Relaxed structures: P63/mmc Zn(0001) on Fm-3m TiN(100)

15 cells of Zn(0001) on 10 of TiN(100), with [25-70] along [01-2]; the film is strained by +1.9% and −2.0% in the plane and +0.5% along its normal. The learned potential PET-MAD placed the film on the substrate, for up to three pairs of terminations. DFT then relaxed up to 6 Å on each side of the interface, with the rest of the substrate held and the rest of the film rigid, and the same atoms of each slab alone.

The interface (N60Ti60Zn75), relaxed in r2SCAN+rVV10:
195
Lattice="2.9929 8.9787 0 -8.9787 2.9929 0 0 0 35.84" pbc="T T F"
N -8.977 2.992 6.576
N -5.984 2.992 6.576
N -2.991 2.992 6.576
N 0.001 2.992 6.576
N -5.984 5.985 6.576
N -2.991 5.985 6.576
N 0.001 5.985 6.576
N -5.984 8.978 6.576
N -2.991 8.978 6.576
N 0.001 8.978 6.576
Ti -1.496 1.494 6.758
Ti -7.482 4.487 6.758
Ti -4.489 4.487 6.758
Ti -1.496 4.487 6.758
Ti 1.497 4.487 6.758
Ti -4.489 7.48 6.758
Ti -1.496 7.48 6.758
Ti 1.497 7.48 6.758
Ti -4.489 10.473 6.758
Ti -1.496 10.473 6.758
N -1.497 1.495 8.739
N -7.482 4.488 8.739
N -4.49 4.488 8.739
N -1.497 4.488 8.739
N 1.496 4.488 8.739
N -4.49 7.48 8.739
N -1.497 7.481 8.739
N 1.496 7.481 8.739
N -4.49 10.473 8.739
N -1.497 10.473 8.739
Ti -5.988 2.991 8.759
Ti -2.995 2.991 8.759
Ti -0.002 2.991 8.759
Ti -5.988 5.984 8.759
Ti -2.995 5.984 8.759
Ti -0.002 5.984 8.759
Ti -5.988 8.977 8.759
Ti -2.995 8.977 8.759
Ti -0.002 8.977 8.759
Ti 2.991 8.977 8.759
Ti -1.499 1.496 10.839
Ti -7.485 4.489 10.839
Ti -4.492 4.489 10.839
Ti -1.499 4.489 10.839
Ti 1.494 4.489 10.839
Ti -4.492 7.482 10.839
Ti -1.499 7.482 10.839
Ti 1.494 7.482 10.839
Ti -4.492 10.475 10.839
Ti -1.499 10.475 10.839
N -5.986 2.992 10.869
N -2.993 2.992 10.869
N 0 2.992 10.869
N -5.986 5.984 10.869
N -2.993 5.984 10.869
N 0 5.984 10.869
N -5.986 8.977 10.869
N -2.993 8.977 10.869
N 0 8.977 10.869
N 2.992 8.977 10.869
N -1.499 1.496 12.937
N -7.485 4.488 12.938
N -4.493 4.488 12.947
N -1.498 4.489 12.947
N 1.496 4.488 12.946
N -4.489 7.481 12.946
N -1.496 7.482 12.938
N 1.496 7.482 12.936
N -4.49 10.475 12.938
N -1.498 10.474 12.939
Ti -5.986 2.991 12.995
Ti -2.996 2.995 12.996
Ti -0.003 2.994 12.993
Ti -5.985 5.986 12.995
Ti -2.996 5.984 12.994
Ti 0 5.983 12.992
Ti -5.985 8.975 12.996
Ti -2.996 8.978 12.994
Ti -0.001 8.98 12.989
Ti 2.992 8.976 12.989
Ti -1.497 1.495 15.051
N -5.986 2.989 15.094
N -2.995 2.991 15.092
N -0.004 2.988 15.084
Ti -7.481 4.487 15.055
Ti -4.488 4.493 15.072
Ti -1.497 4.494 15.071
Ti 1.494 4.483 15.071
N -5.989 5.983 15.087
N -2.994 5.987 15.084
N 0.002 5.988 15.08
Ti -4.494 7.476 15.072
Ti -1.5 7.481 15.055
Ti 1.495 7.48 15.052
N -5.986 8.979 15.09
N -2.995 8.979 15.094
N -0.001 8.978 15.085
N 2.991 8.976 15.085
Ti -4.491 10.475 15.056
Ti -1.497 10.473 15.056
Ti -0.009 2.949 17.097
Ti -6.027 2.978 17.12
Ti -3.021 2.96 17.109
Ti -5.995 5.948 17.107
Ti -2.982 6.019 17.105
Ti 0.008 6.024 17.095
Ti -5.961 9.007 17.109
Ti -2.955 8.991 17.119
Ti 0.014 8.975 17.116
Ti 2.977 8.98 17.115
N -4.491 1.498 17.172
N -1.503 1.497 17.166
N -7.487 4.484 17.171
N -4.481 4.491 17.214
N -1.49 4.491 17.198
N 1.488 4.485 17.198
N -4.5 7.478 17.209
N -1.494 7.483 17.168
N 1.501 7.478 17.164
N -4.49 10.47 17.172
Zn 1.339 4.445 19.367
Zn -1.351 4.57 19.366
Zn -3.999 4.733 19.525
Zn -5.001 7.268 19.55
Zn 1.491 8.994 19.934
Zn -7.916 2.834 19.994
Zn -6.502 5.09 20.037
Zn 0.084 6.743 20.04
Zn -2.501 6.934 20.018
Zn -1.085 9.183 19.98
Zn -0.108 2.297 20.072
Zn -2.719 2.45 20.108
Zn -5.339 2.617 20.103
Zn -3.667 9.403 20.079
Zn -6.281 9.567 20.09
Zn -0.166 0.717 22.331
Zn -1.357 3.135 22.311
Zn -3.952 3.332 22.33
Zn -6.551 3.525 22.344
Zn 0.05 5.261 22.345
Zn -2.55 5.462 22.327
Zn -5.133 5.697 22.297
Zn -7.736 5.924 22.306
Zn 1.441 7.465 22.271
Zn -1.156 7.647 22.275
Zn -3.76 7.842 22.294
Zn -6.339 8.049 22.335
Zn 0.25 9.874 22.327
Zn -2.336 10.066 22.334
Zn -4.937 10.271 22.302
Zn -0.103 2.225 24.572
Zn -2.696 2.425 24.572
Zn -5.29 2.624 24.572
Zn -7.884 2.824 24.572
Zn 1.294 4.42 24.572
Zn -1.3 4.619 24.572
Zn -3.894 4.819 24.572
Zn -6.488 5.018 24.572
Zn 0.097 6.814 24.572
Zn -2.497 7.014 24.572
Zn -5.091 7.213 24.572
Zn 1.494 9.009 24.572
Zn -1.1 9.209 24.572
Zn -3.694 9.408 24.572
Zn -6.288 9.607 24.572
Zn -0.172 0.697 26.868
Zn -1.369 3.091 26.868
Zn -3.963 3.291 26.868
Zn -6.557 3.49 26.868
Zn 0.028 5.286 26.868
Zn -2.566 5.485 26.868
Zn -5.16 5.685 26.868
Zn -7.754 5.884 26.868
Zn 1.425 7.481 26.868
Zn -1.169 7.68 26.868
Zn -3.763 7.88 26.868
Zn -6.357 8.079 26.868
Zn 0.227 9.875 26.868
Zn -2.366 10.075 26.868
Zn -4.96 10.274 26.868
Zn -0.12 2.221 29.249
Zn -2.714 2.421 29.249
Zn -5.308 2.62 29.249
Zn -7.901 2.82 29.249
Zn 1.277 4.416 29.249
Zn -1.317 4.616 29.249
Zn -3.911 4.815 29.249
Zn -6.505 5.015 29.249
Zn 0.08 6.811 29.249
Zn -2.514 7.01 29.249
Zn -5.108 7.209 29.249
Zn 1.476 9.005 29.249
Zn -1.117 9.205 29.249
Zn -3.711 9.404 29.249
Zn -6.305 9.604 29.249

The strained slab of P63/mmc Zn(0001) alone (Zn75), relaxed in r2SCAN+rVV10:
75
Lattice="2.9929 8.9787 0 -8.9787 2.9929 0 0 0 22.4" pbc="T T F"
Zn -0.096 2.216 6.593
Zn -2.69 2.415 6.592
Zn -5.284 2.615 6.597
Zn -7.878 2.814 6.591
Zn 1.301 4.411 6.592
Zn -1.293 4.61 6.591
Zn -3.887 4.81 6.59
Zn -6.481 5.009 6.592
Zn 0.103 6.805 6.592
Zn -2.49 7.005 6.592
Zn -5.085 7.204 6.593
Zn 1.5 9 6.592
Zn -1.094 9.2 6.593
Zn -3.687 9.399 6.592
Zn -6.281 9.598 6.595
Zn -0.147 0.695 8.946
Zn -1.344 3.089 8.948
Zn -3.938 3.288 8.946
Zn -6.532 3.487 8.95
Zn 0.054 5.283 8.947
Zn -2.54 5.482 8.948
Zn -5.134 5.682 8.947
Zn -7.728 5.882 8.947
Zn 1.449 7.478 8.947
Zn -1.144 7.677 8.947
Zn -3.737 7.876 8.947
Zn -6.331 8.076 8.949
Zn 0.253 9.872 8.949
Zn -2.341 10.071 8.948
Zn -4.936 10.271 8.947
Zn -0.089 2.218 11.194
Zn -2.683 2.418 11.194
Zn -5.277 2.617 11.194
Zn -7.871 2.817 11.194
Zn 1.308 4.413 11.194
Zn -1.286 4.612 11.194
Zn -3.88 4.812 11.194
Zn -6.474 5.012 11.194
Zn 0.11 6.807 11.194
Zn -2.483 7.007 11.194
Zn -5.077 7.206 11.194
Zn 1.507 9.002 11.194
Zn -1.087 9.202 11.194
Zn -3.681 9.401 11.194
Zn -6.274 9.601 11.194
Zn -0.158 0.69 13.49
Zn -1.355 3.084 13.49
Zn -3.949 3.284 13.49
Zn -6.543 3.483 13.49
Zn 0.042 5.279 13.49
Zn -2.552 5.479 13.49
Zn -5.146 5.678 13.49
Zn -7.74 5.878 13.49
Zn 1.438 7.474 13.49
Zn -1.156 7.673 13.49
Zn -3.749 7.873 13.49
Zn -6.343 8.072 13.49
Zn 0.241 9.868 13.49
Zn -2.353 10.068 13.49
Zn -4.947 10.267 13.49
Zn -0.106 2.215 15.871
Zn -2.7 2.414 15.871
Zn -5.294 2.614 15.871
Zn -7.888 2.813 15.871
Zn 1.29 4.409 15.871
Zn -1.303 4.609 15.871
Zn -3.897 4.808 15.871
Zn -6.491 5.008 15.871
Zn 0.093 6.804 15.871
Zn -2.501 7.003 15.871
Zn -5.094 7.203 15.871
Zn 1.49 8.998 15.871
Zn -1.104 9.198 15.871
Zn -3.698 9.398 15.871
Zn -6.292 9.597 15.871
